Relaxed structures from a DFT study of Ag substituting for Cu at the (101)[010] symmetric tilt grain boundary in θ-CuAl2

They can include metastable forms and reference structures, such as a clean host or a free molecule. Learned potentials proposed many of the starting structures, and made any amorphous part.

A periodic cell (AgAl64Cu31), relaxed in r2SCAN:
96
Lattice="12.0028 0 0 0 12.0028 0 0 0 9.5995" pbc="T T T"
Al 8.036 0.969 0
Al 5.053 8.041 -0.001
Al 3.968 11.033 0
Cu 6.003 -0.001 1.198
Cu 3.01 3.009 1.198
Cu 8.993 3.01 1.198
Cu 0.002 6 1.197
Cu 6.003 6.001 1.198
Cu 3.01 8.993 1.198
Cu 8.993 8.994 1.197
Ag 0.002 12.001 1.197
Al 3.969 0.969 2.396
Al 6.953 2.046 2.401
Al 5.052 3.961 2.397
Al 11.032 3.967 2.397
Al 2.048 5.051 2.401
Al 8.042 5.053 2.398
Al 3.962 6.95 2.397
Al 9.956 6.951 2.399
Al 0.971 8.036 2.396
Al 6.952 8.04 2.396
Al 5.051 9.956 2.4
Al 8.039 11.036 2.396
Al 9.887 0.979 2.455
Al 0.978 2.119 2.455
Al 11.025 9.885 2.455
Al 2.121 11.026 2.456
Cu 6.002 0 3.599
Cu 3.023 3.009 3.602
Cu 8.993 3.021 3.604
Cu 0 6.002 3.598
Cu 6.001 6.002 3.598
Cu 3.012 8.981 3.603
Cu 8.982 8.993 3.602
Cu 0 0.001 3.659
Al 2.063 0.957 4.805
Al 8.04 0.965 4.802
Al 5.055 2.047 4.799
Al 11.046 2.063 4.808
Al 0.965 3.962 4.8
Al 6.951 3.959 4.798
Al 3.961 5.05 4.798
Al 9.957 5.053 4.799
Al 2.047 6.949 4.798
Al 8.042 6.952 4.797
Al 5.053 8.043 4.799
Al 11.038 8.04 4.801
Al 0.957 9.938 4.804
Al 6.949 9.955 4.798
Al 3.965 11.038 4.802
Al 9.941 11.046 4.806
Cu 0.001 -0.001 5.997
Cu 6.003 -0.001 5.998
Cu 3.007 3.006 5.997
Cu 8.995 3.007 5.998
Cu 0.001 6.001 5.997
Cu 6.003 6 5.997
Cu 3.007 8.996 5.997
Cu 8.995 8.996 5.997
Al 3.963 0.962 7.192
Al 9.939 0.955 7.189
Al 6.95 2.046 7.197
Al 0.958 2.062 7.188
Al 5.052 3.959 7.196
Al 11.039 3.962 7.194
Al 2.048 5.053 7.196
Al 8.043 5.051 7.198
Al 9.956 6.948 7.195
Al 3.96 6.951 7.197
Al 0.966 8.039 7.194
Al 6.952 8.042 7.196
Al 11.046 9.939 7.188
Al 5.054 9.956 7.197
Al 2.063 11.045 7.189
Al 8.039 11.038 7.194
Cu -0.001 0 8.336
Cu 6.001 0 8.397
Cu 3.012 3.021 8.391
Cu 8.982 3.009 8.392
Cu 0 6 8.396
Cu 6.001 6.001 8.397
Cu 3.023 8.992 8.392
Cu 8.994 8.979 8.392
Al 2.117 0.979 9.539
Al 11.026 2.119 9.542
Al 0.977 9.882 9.539
Al 9.886 11.024 9.538
Al 5.053 2.047 9.595
Al 0.97 3.965 9.597
Al 6.951 3.961 9.598
Al 3.963 5.051 9.598
Al 9.957 5.05 9.594
Al 2.047 6.952 9.595
Al 8.041 6.95 9.598
Al 11.034 8.036 9.598
Al 6.952 9.955 9.595

A periodic cell (AgAl112Cu55), relaxed in r2SCAN with the first 28 atoms held:
168
Lattice="9.0021 -3.8423 0 6.0014 7.6847 0 0 0 26.5595" pbc="T T T"
Cu 6.043 -1.487 0
Al 4.078 0.1 0
Al 10.079 0.101 0
Al 1.006 0.968 0
Al 7.007 0.969 0
Cu 3.042 2.355 0
Cu 9.043 2.356 0
Al 7.079 3.943 0
Al 13.08 3.943 0
Al 4.006 4.811 0
Al 10.007 4.811 0
Cu 6.042 6.198 0
Al 8.067 -1.391 1.569
Al 5.066 2.451 1.569
Al 11.068 2.452 1.569
Al 8.067 6.294 1.569
Cu 8.968 -3.787 1.955
Cu 5.968 0.055 1.955
Cu 11.969 0.055 1.955
Cu 8.968 3.897 1.955
Cu 8.968 -3.787 24.604
Cu 5.968 0.055 24.604
Cu 11.969 0.055 24.604
Cu 8.968 3.897 24.604
Al 8.067 -1.391 24.991
Al 5.066 2.451 24.991
Al 11.068 2.452 24.991
Al 8.067 6.294 24.991
Al 2.1 1.589 2.366
Al 8.101 1.588 2.364
Al 5.099 5.432 2.365
Al 11.102 5.432 2.365
Al 3.967 0.081 3.501
Al 9.968 0.082 3.502
Al 6.967 3.924 3.5
Al 12.969 3.925 3.502
Cu 9.002 -2.252 3.81
Cu 6.002 1.589 3.808
Cu 12.002 1.59 3.809
Cu 9.002 5.432 3.807
Al 6.959 -0.757 4.172
Al 3.958 3.085 4.17
Al 9.959 3.086 4.171
Al 6.958 6.927 4.172
Al 2.049 1.589 5.357
Al 8.049 1.59 5.362
Al 5.047 5.432 5.357
Al 11.049 5.432 5.359
Cu 3.004 -0.759 5.692
Cu 9.006 -0.755 5.695
Cu 6.003 3.083 5.692
Cu 12.004 3.086 5.692
Al 8.052 -3.1 6.035
Al 5.054 0.741 6.032
Al 11.054 0.745 6.036
Al 8.053 4.583 6.029
Al 6.962 -0.749 7.227
Al 3.962 3.09 7.221
Al 9.957 3.091 7.223
Al 6.963 6.93 7.221
Cu 3.01 0.746 7.564
Cu 9.012 0.75 7.571
Cu 6.012 4.586 7.562
Cu 12.01 4.591 7.566
Al 3.96 -1.601 7.901
Al 9.972 -1.598 7.893
Al 6.967 2.24 7.902
Al 12.967 2.242 7.894
Al 8.058 -3.09 9.082
Al 5.056 0.747 9.089
Al 11.056 0.75 9.094
Al 8.06 4.583 9.086
Cu 6.004 -1.591 9.446
Cu 3.022 2.245 9.443
Cu 6.01 6.077 9.438
Cu 9.012 2.241 9.459
Al 11.031 3.75 9.75
Al 2.045 -0.097 9.758
Al 8.042 -0.094 9.764
Al 5.051 3.746 9.757
Al 3.904 -1.604 10.913
Al 9.942 -1.593 10.853
Al 6.912 2.23 10.911
Al 12.908 2.245 10.902
Cu 6.034 -0.073 11.324
Cu 3.051 3.785 11.306
Cu 9.037 3.768 11.321
Cu 6.027 7.587 11.287
Al 6.814 -2.559 11.642
Al 3.936 1.373 11.681
Al 9.929 1.368 11.713
Al 6.957 5.216 11.678
Ag 8.914 -2.312 13.282
Al 5.016 -1.007 13.284
Al 11.105 -0.992 13.284
Al 1.985 -0.153 13.312
Al 7.875 0.018 13.307
Cu 5.918 1.488 13.284
Cu 11.959 1.467 13.285
Al 14.072 2.741 13.283
Al 7.981 2.88 13.284
Al 4.93 3.731 13.303
Al 10.911 3.704 13.295
Cu 8.964 5.292 13.286
Al 6.818 -2.557 14.929
Al 3.933 1.368 14.89
Al 9.928 1.365 14.86
Al 6.949 5.206 14.893
Cu 6.027 -0.071 15.251
Cu 3.045 3.785 15.267
Cu 9.034 3.77 15.253
Cu 6.023 7.587 15.283
Al 3.904 -1.602 15.655
Al 9.941 -1.589 15.711
Al 6.911 2.234 15.655
Al 12.907 2.247 15.662
Al 2.043 -0.095 16.803
Al 8.042 -0.094 16.798
Al 5.051 3.746 16.805
Al 11.031 3.75 16.814
Cu 6.004 -1.591 17.123
Cu 3.019 2.246 17.125
Cu 9.01 2.243 17.11
Cu 6.009 6.078 17.13
Al 8.054 -3.09 17.487
Al 5.05 0.749 17.48
Al 11.051 0.75 17.475
Al 8.054 4.585 17.483
Al 3.962 -1.599 18.667
Al 9.973 -1.595 18.674
Al 6.967 2.242 18.665
Al 12.967 2.243 18.673
Cu 3.006 0.744 19
Cu 9.008 0.749 18.994
Cu 6.008 4.585 19.001
Cu 12.008 4.589 19
Al 6.963 -0.75 19.341
Al 3.964 3.088 19.344
Al 9.959 3.09 19.345
Al 6.964 6.93 19.345
Al 8.048 -3.1 20.529
Al 5.049 0.742 20.53
Al 11.051 0.743 20.527
Al 8.047 4.584 20.533
Cu 3.004 -0.758 20.873
Cu 9.005 -0.755 20.87
Cu 6.003 3.084 20.873
Cu 12.005 3.085 20.874
Al 2.044 1.588 21.204
Al 8.044 1.588 21.201
Al 5.044 5.429 21.205
Al 11.046 5.431 21.205
Al 6.961 -0.756 22.389
Al 3.96 3.085 22.391
Al 9.96 3.085 22.39
Al 6.96 6.928 22.389
Cu 9 -2.253 22.752
Cu 6 1.588 22.754
Cu 12 1.588 22.754
Cu 8.999 5.432 22.755
Al 3.965 0.081 23.065
Al 9.966 0.081 23.064
Al 6.965 3.922 23.066
Al 12.967 3.923 23.065
Al 2.098 1.587 24.197
Al 8.1 1.586 24.197
Al 5.099 5.429 24.198
Al 11.101 5.429 24.197

A periodic cell (AgAl112Cu55), relaxed in r2SCAN with the first 28 atoms held:
168
Lattice="9.0021 -3.8423 0 6.0014 7.6847 0 0 0 26.5595" pbc="T T T"
Cu 6.043 -1.487 0
Al 4.078 0.1 0
Al 10.079 0.101 0
Al 1.006 0.968 0
Al 7.007 0.969 0
Cu 3.042 2.355 0
Cu 9.043 2.356 0
Al 7.079 3.943 0
Al 13.08 3.943 0
Al 4.006 4.811 0
Al 10.007 4.811 0
Cu 6.042 6.198 0
Al 8.067 -1.391 1.569
Al 5.066 2.451 1.569
Al 11.068 2.452 1.569
Al 8.067 6.294 1.569
Cu 8.968 -3.787 1.955
Cu 5.968 0.055 1.955
Cu 11.969 0.055 1.955
Cu 8.968 3.897 1.955
Cu 8.968 -3.787 24.604
Cu 5.968 0.055 24.604
Cu 11.969 0.055 24.604
Cu 8.968 3.897 24.604
Al 8.067 -1.391 24.991
Al 5.066 2.451 24.991
Al 11.068 2.452 24.991
Al 8.067 6.294 24.991
Al 2.104 1.589 2.364
Al 8.102 1.589 2.367
Al 5.105 5.43 2.362
Al 11.103 5.432 2.363
Al 3.971 0.083 3.503
Al 9.973 0.083 3.5
Al 6.97 3.925 3.504
Al 12.973 3.925 3.497
Cu 9.008 -2.251 3.806
Cu 6.004 1.593 3.809
Cu 12.009 1.59 3.805
Cu 9.006 5.433 3.81
Al 6.967 -0.751 4.17
Al 3.963 3.088 4.173
Al 9.965 3.084 4.171
Al 6.966 6.932 4.172
Al 2.057 1.589 5.361
Al 8.052 1.59 5.359
Al 5.057 5.432 5.36
Al 11.059 5.437 5.351
Cu 3.011 -0.755 5.695
Cu 9.018 -0.759 5.691
Cu 6.009 3.086 5.699
Cu 12.017 3.085 5.686
Al 8.073 -3.102 6.028
Al 5.06 0.745 6.033
Al 11.069 0.741 6.028
Al 8.055 4.589 6.034
Al 6.978 -0.742 7.216
Al 3.968 3.093 7.238
Al 9.971 3.094 7.209
Al 6.973 6.935 7.236
Cu 12.04 4.605 7.542
Cu 9.032 0.742 7.557
Cu 3.025 0.751 7.571
Cu 6.011 4.594 7.575
Al 3.993 -1.592 7.894
Al 9.984 -1.604 7.902
Al 6.976 2.241 7.907
Al 12.986 2.247 7.899
Al 8.067 4.604 9.044
Al 8.075 -3.095 9.1
Al 11.077 0.741 9.1
Al 5.068 0.751 9.101
Cu 6.046 -1.587 9.445
Cu 9.029 2.217 9.427
Cu 3.025 2.245 9.464
Cu 6.031 6.083 9.478
Al 11.139 3.735 9.677
Al 2.038 -0.078 9.761
Al 8.066 -0.102 9.756
Al 5.073 3.741 9.78
Al 9.927 -1.609 10.913
Al 3.958 -1.5 10.873
Al 6.907 2.195 10.913
Al 12.932 2.219 10.913
Cu 6.058 -0.081 11.344
Cu 3.06 3.768 11.337
Cu 6.045 7.629 11.342
Ag 9.16 3.784 11.377
Al 6.936 -2.457 11.709
Al 9.88 1.226 11.738
Al 3.933 1.365 11.713
Al 6.88 5.262 11.77
Cu 8.955 -2.352 13.295
Al 5.001 -0.989 13.304
Al 11.022 -1.007 13.294
Al 1.904 -0.093 13.34
Cu 5.923 1.459 13.306
Cu 11.93 1.47 13.287
Al 7.864 2.92 13.349
Al 13.907 2.95 13.294
Al 4.909 3.733 13.329
Al 7.901 -0.108 13.357
Cu 8.942 5.365 13.376
Al 10.963 3.75 13.57
Al 6.956 -2.425 14.896
Al 3.916 1.366 14.885
Al 9.896 1.351 14.869
Al 6.894 5.231 14.884
Cu 6.02 -0.059 15.273
Cu 3.027 3.774 15.257
Cu 8.998 3.77 15.286
Cu 6.015 7.624 15.258
Al 3.898 -1.596 15.682
Al 9.904 -1.595 15.659
Al 6.888 2.231 15.715
Al 12.899 2.237 15.662
Al 2.023 -0.085 16.802
Al 8.035 -0.098 16.809
Al 11.033 3.746 16.796
Al 5.022 3.755 16.811
Cu 5.993 -1.598 17.124
Cu 2.994 2.244 17.119
Cu 9 2.239 17.129
Cu 5.994 6.091 17.116
Al 8.036 -3.093 17.481
Al 5.036 0.749 17.491
Al 11.036 0.748 17.471
Al 8.033 4.592 17.492
Al 3.953 -1.599 18.673
Al 9.955 -1.599 18.667
Al 6.954 2.242 18.678
Al 12.953 2.241 18.666
Cu 2.992 0.747 18.999
Cu 8.996 0.743 19.003
Cu 5.992 4.592 19
Cu 11.996 4.585 18.997
Al 6.951 -0.756 19.344
Al 3.949 3.089 19.343
Al 9.953 3.087 19.344
Al 6.951 6.932 19.341
Al 8.038 -3.1 20.529
Al 5.038 0.743 20.531
Al 11.04 0.742 20.53
Al 8.037 4.588 20.529
Cu 2.993 -0.756 20.873
Cu 8.996 -0.759 20.874
Cu 5.995 3.087 20.875
Cu 11.996 3.085 20.872
Al 2.037 1.589 21.205
Al 8.038 1.588 21.207
Al 5.037 5.433 21.204
Al 11.038 5.432 21.203
Al 6.954 -0.759 22.39
Al 3.954 3.084 22.391
Al 9.955 3.085 22.39
Al 6.954 6.926 22.391
Cu 8.995 -2.255 22.754
Cu 5.995 1.588 22.754
Cu 11.996 1.589 22.753
Cu 8.995 5.431 22.753
Al 3.961 0.08 23.065
Al 9.963 0.079 23.067
Al 6.96 3.924 23.067
Al 12.962 3.923 23.065
Al 2.097 1.587 24.196
Al 8.098 1.587 24.197
Al 5.096 5.43 24.198
Al 11.098 5.431 24.197

A slab (AgAl112Cu55), relaxed in r2SCAN with the first 28 atoms held:
168
Lattice="9.0021 -3.8423 0 6.0014 7.6847 0 0 0 38.04" pbc="T T F"
Cu 5.957 0.001 16.125
Cu 11.958 0.001 16.125
Cu 8.958 3.843 16.125
Cu 14.96 3.843 16.125
Al 8.061 -1.443 16.526
Al 5.061 2.399 16.526
Al 11.062 2.399 16.526
Al 8.061 6.241 16.526
Cu 6.03 -1.553 18.077
Al 4.078 0.04 18.078
Al 10.079 0.041 18.078
Al 1.004 0.894 18.084
Al 7.005 0.895 18.084
Cu 3.03 2.289 18.077
Cu 9.031 2.29 18.077
Al 7.079 3.883 18.078
Al 13.08 3.883 18.078
Al 4.005 4.737 18.084
Al 10.006 4.737 18.084
Cu 6.03 6.132 18.077
Al 8.042 -1.456 19.645
Al 5.041 2.386 19.645
Al 11.043 2.386 19.645
Al 8.042 6.228 19.645
Cu 5.951 -0.002 20.035
Cu 11.953 -0.001 20.035
Cu 8.952 3.841 20.035
Cu 14.954 3.84 20.035
Al 7.315 -2.092 6.498
Al 4.314 1.75 6.499
Al 10.316 1.75 6.498
Al 7.314 5.592 6.499
Cu 5.969 -0.021 6.763
Cu 11.97 -0.021 6.762
Cu 8.97 3.822 6.763
Cu 14.971 3.822 6.762
Al 3.991 -1.563 7.145
Al 9.993 -1.563 7.145
Al 6.992 2.279 7.145
Al 12.993 2.279 7.145
Al 2.009 -0.074 8.305
Al 8.011 -0.074 8.305
Al 5.01 3.768 8.305
Al 11.012 3.768 8.305
Cu 5.997 -1.615 8.654
Cu 2.996 2.227 8.654
Cu 8.997 2.227 8.654
Cu 5.996 6.07 8.654
Al 8.014 -3.14 9.007
Al 5.014 0.703 9.007
Al 11.015 0.703 9.007
Al 8.014 4.545 9.007
Al 3.954 -1.639 10.18
Al 9.956 -1.639 10.179
Al 6.955 2.203 10.179
Al 12.956 2.203 10.18
Cu 2.978 0.695 10.529
Cu 8.98 0.695 10.529
Cu 5.979 4.537 10.529
Cu 11.981 4.537 10.529
Al 6.944 -0.799 10.856
Al 3.944 3.043 10.856
Al 9.945 3.043 10.856
Al 6.944 6.886 10.856
Al 8.026 -3.153 12.046
Al 5.026 0.689 12.045
Al 11.027 0.69 12.045
Al 8.026 4.532 12.046
Cu 2.982 -0.809 12.397
Cu 8.984 -0.809 12.397
Cu 5.983 3.034 12.397
Cu 11.984 3.033 12.397
Al 2.023 1.54 12.72
Al 8.025 1.54 12.72
Al 5.024 5.382 12.72
Al 11.026 5.382 12.721
Al 6.939 -0.812 13.909
Al 3.938 3.03 13.909
Al 9.94 3.03 13.909
Al 6.939 6.872 13.909
Cu 8.983 -2.308 14.271
Cu 5.982 1.534 14.27
Cu 11.983 1.534 14.271
Cu 8.982 5.377 14.271
Al 3.949 0.022 14.591
Al 9.95 0.022 14.591
Al 6.949 3.864 14.592
Al 12.951 3.864 14.591
Al 2.082 1.533 15.72
Al 8.084 1.533 15.72
Al 5.083 5.375 15.72
Al 11.085 5.375 15.72
Al 2.079 1.534 20.45
Al 8.081 1.534 20.45
Al 5.08 5.375 20.449
Al 11.081 5.376 20.45
Al 3.946 0.03 21.577
Al 9.947 0.029 21.575
Al 6.947 3.871 21.575
Al 12.95 3.871 21.576
Cu 8.983 -2.307 21.891
Cu 5.983 1.535 21.893
Cu 11.985 1.534 21.892
Cu 8.983 5.377 21.894
Al 6.945 -0.811 22.248
Al 3.943 3.03 22.249
Al 9.945 3.032 22.249
Al 6.945 6.876 22.25
Al 2.034 1.531 23.435
Al 8.038 1.532 23.431
Al 5.037 5.376 23.431
Al 11.039 5.376 23.433
Cu 2.991 -0.812 23.777
Cu 8.992 -0.814 23.774
Cu 5.991 3.029 23.774
Cu 11.992 3.03 23.774
Al 8.04 -3.156 24.118
Al 5.039 0.686 24.121
Al 11.04 0.685 24.119
Al 8.041 4.529 24.12
Al 6.956 -0.807 25.311
Al 3.954 3.036 25.311
Al 9.958 3.034 25.309
Al 6.953 6.881 25.311
Cu 2.993 0.692 25.643
Cu 8.992 0.687 25.638
Cu 5.993 4.535 25.634
Cu 11.999 4.536 25.638
Al 3.958 -1.652 25.986
Al 9.956 -1.656 25.986
Al 6.958 2.191 25.982
Al 12.962 2.196 25.985
Al 8.051 -3.14 27.182
Al 5.045 0.7 27.168
Al 11.049 0.694 27.157
Al 8.044 4.539 27.165
Cu 6.008 -1.649 27.503
Cu 3.01 2.191 27.508
Cu 9.007 2.184 27.5
Cu 6.009 6.033 27.503
Al 5.035 3.697 27.849
Al 11.04 3.691 27.846
Al 8.056 -0.168 27.866
Al 2.037 -0.147 27.858
Al 3.98 -1.655 29.024
Al 6.972 2.191 29.019
Al 12.979 2.203 29.016
Al 10.002 -1.654 29.069
Cu 6.001 -0.119 29.366
Cu 2.989 3.721 29.371
Cu 8.996 3.713 29.364
Cu 6.005 7.565 29.383
Al 6.982 -2.431 29.733
Al 3.969 1.415 29.744
Al 9.977 1.416 29.71
Al 6.974 5.239 29.728
Al 2.059 -0.159 30.85
Al 7.97 0.016 30.911
Al 4.985 3.78 30.901
Al 11.026 3.757 30.882
Cu 12.014 1.485 31.244
Cu 5.982 1.484 31.27
Cu 9.05 5.266 31.269
Al 4.734 -0.655 31.524
Al 13.75 3.075 31.54
Al 7.688 3.21 31.527
Ag 9.028 -2.39 31.57
Al 10.684 -0.47 31.592

A slab (AgAl112Cu55), relaxed in r2SCAN with the first 28 atoms held:
168
Lattice="9.0021 -3.8423 0 6.0014 7.6847 0 0 0 38.04" pbc="T T F"
Cu 5.957 0.001 16.125
Cu 11.958 0.001 16.125
Cu 8.958 3.843 16.125
Cu 14.96 3.843 16.125
Al 8.061 -1.443 16.526
Al 5.061 2.399 16.526
Al 11.062 2.399 16.526
Al 8.061 6.241 16.526
Cu 6.03 -1.553 18.077
Al 4.078 0.04 18.078
Al 10.079 0.041 18.078
Al 1.004 0.894 18.084
Al 7.005 0.895 18.084
Cu 3.03 2.289 18.077
Cu 9.031 2.29 18.077
Al 7.079 3.883 18.078
Al 13.08 3.883 18.078
Al 4.005 4.737 18.084
Al 10.006 4.737 18.084
Cu 6.03 6.132 18.077
Al 8.042 -1.456 19.645
Al 5.041 2.386 19.645
Al 11.043 2.386 19.645
Al 8.042 6.228 19.645
Cu 5.951 -0.002 20.035
Cu 11.953 -0.001 20.035
Cu 8.952 3.841 20.035
Cu 14.954 3.84 20.035
Al 10.467 1.858 6.333
Al 7.239 5.565 6.448
Al 7.271 -2.129 6.456
Al 4.235 1.685 6.471
Cu 8.966 3.87 6.622
Cu 5.956 -0.029 6.714
Cu 11.963 -0.034 6.727
Cu 14.98 3.828 6.725
Al 6.912 2.3 6.981
Al 3.976 -1.556 7.082
Al 9.984 -1.574 7.123
Al 13.041 2.272 7.085
Al 11.086 3.812 8.22
Al 7.96 -0.157 8.287
Al 2 -0.086 8.281
Al 5.007 3.754 8.284
Cu 5.969 -1.612 8.638
Cu 2.992 2.208 8.636
Ag 8.989 2.218 8.566
Cu 5.976 6.08 8.64
Al 8.003 -3.134 8.977
Al 5.005 0.694 8.978
Al 11.081 0.659 8.991
Al 7.986 4.625 8.963
Al 9.949 -1.653 10.164
Al 3.944 -1.648 10.163
Al 6.895 2.19 10.205
Al 12.956 2.208 10.172
Cu 2.975 0.688 10.519
Cu 8.981 0.662 10.54
Cu 5.976 4.538 10.518
Cu 11.979 4.533 10.516
Al 3.945 3.036 10.84
Al 6.944 6.881 10.843
Al 6.932 -0.807 10.854
Al 9.964 3.048 10.896
Al 8.026 -3.158 12.041
Al 5.021 0.689 12.042
Al 11.033 0.68 12.044
Al 8.023 4.528 12.037
Cu 2.983 -0.813 12.389
Cu 8.982 -0.819 12.398
Cu 5.974 3.04 12.4
Cu 11.993 3.032 12.398
Al 2.024 1.534 12.716
Al 8.025 1.54 12.716
Al 5.027 5.385 12.718
Al 11.027 5.38 12.713
Al 6.941 -0.814 13.913
Al 3.935 3.028 13.909
Al 9.942 3.028 13.911
Al 6.942 6.87 13.909
Cu 8.985 -2.312 14.27
Cu 5.982 1.534 14.269
Cu 11.984 1.533 14.27
Cu 8.984 5.376 14.268
Al 3.949 0.021 14.588
Al 9.951 0.019 14.591
Al 6.951 3.865 14.589
Al 12.953 3.865 14.591
Al 2.083 1.531 15.719
Al 8.084 1.531 15.72
Al 5.085 5.375 15.719
Al 11.084 5.376 15.718
Al 2.079 1.533 20.45
Al 8.08 1.533 20.45
Al 5.08 5.375 20.45
Al 11.081 5.375 20.45
Al 3.946 0.029 21.576
Al 9.947 0.029 21.576
Al 6.947 3.871 21.576
Al 12.948 3.871 21.576
Cu 8.984 -2.309 21.893
Cu 5.983 1.534 21.893
Cu 11.984 1.534 21.893
Cu 8.983 5.376 21.894
Al 6.944 -0.811 22.249
Al 3.943 3.031 22.25
Al 9.945 3.031 22.25
Al 6.944 6.873 22.25
Al 2.036 1.532 23.433
Al 8.038 1.532 23.433
Al 5.037 5.374 23.434
Al 11.039 5.375 23.433
Cu 2.989 -0.814 23.775
Cu 8.991 -0.814 23.775
Cu 5.99 3.028 23.776
Cu 11.992 3.028 23.775
Al 8.039 -3.158 24.121
Al 5.038 0.685 24.121
Al 11.039 0.685 24.121
Al 8.039 4.527 24.121
Al 6.953 -0.808 25.312
Al 3.952 3.034 25.311
Al 9.954 3.034 25.312
Al 6.953 6.876 25.311
Cu 2.991 0.69 25.639
Cu 8.993 0.69 25.639
Cu 5.992 4.532 25.639
Cu 11.994 4.532 25.639
Al 3.956 -1.653 25.987
Al 9.957 -1.653 25.987
Al 6.957 2.189 25.987
Al 12.958 2.189 25.986
Al 8.046 -3.148 27.167
Al 5.045 0.695 27.167
Al 11.046 0.695 27.167
Al 8.045 4.537 27.167
Cu 6.007 -1.656 27.507
Cu 3.007 2.186 27.507
Cu 9.008 2.186 27.507
Cu 6.007 6.028 27.507
Al 2.039 -0.156 27.85
Al 8.04 -0.156 27.85
Al 5.04 3.686 27.85
Al 11.041 3.686 27.85
Al 3.98 -1.655 29.034
Al 9.982 -1.655 29.034
Al 6.981 2.187 29.034
Al 12.982 2.187 29.034
Cu 5.996 -0.126 29.373
Cu 2.995 3.716 29.372
Cu 8.996 3.717 29.372
Cu 5.996 7.559 29.372
Al 6.979 -2.431 29.732
Al 3.978 1.411 29.732
Al 9.98 1.412 29.733
Al 6.979 5.254 29.733
Al 1.999 -0.082 30.886
Al 8.001 -0.081 30.886
Al 5 3.76 30.886
Al 11.001 3.761 30.886
Cu 9.024 -2.379 31.268
Cu 6.023 1.463 31.268
Cu 12.025 1.463 31.268
Cu 9.024 5.305 31.268
Al 4.679 -0.604 31.534
Al 10.68 -0.603 31.533
Al 7.68 3.237 31.533
Al 13.681 3.239 31.533
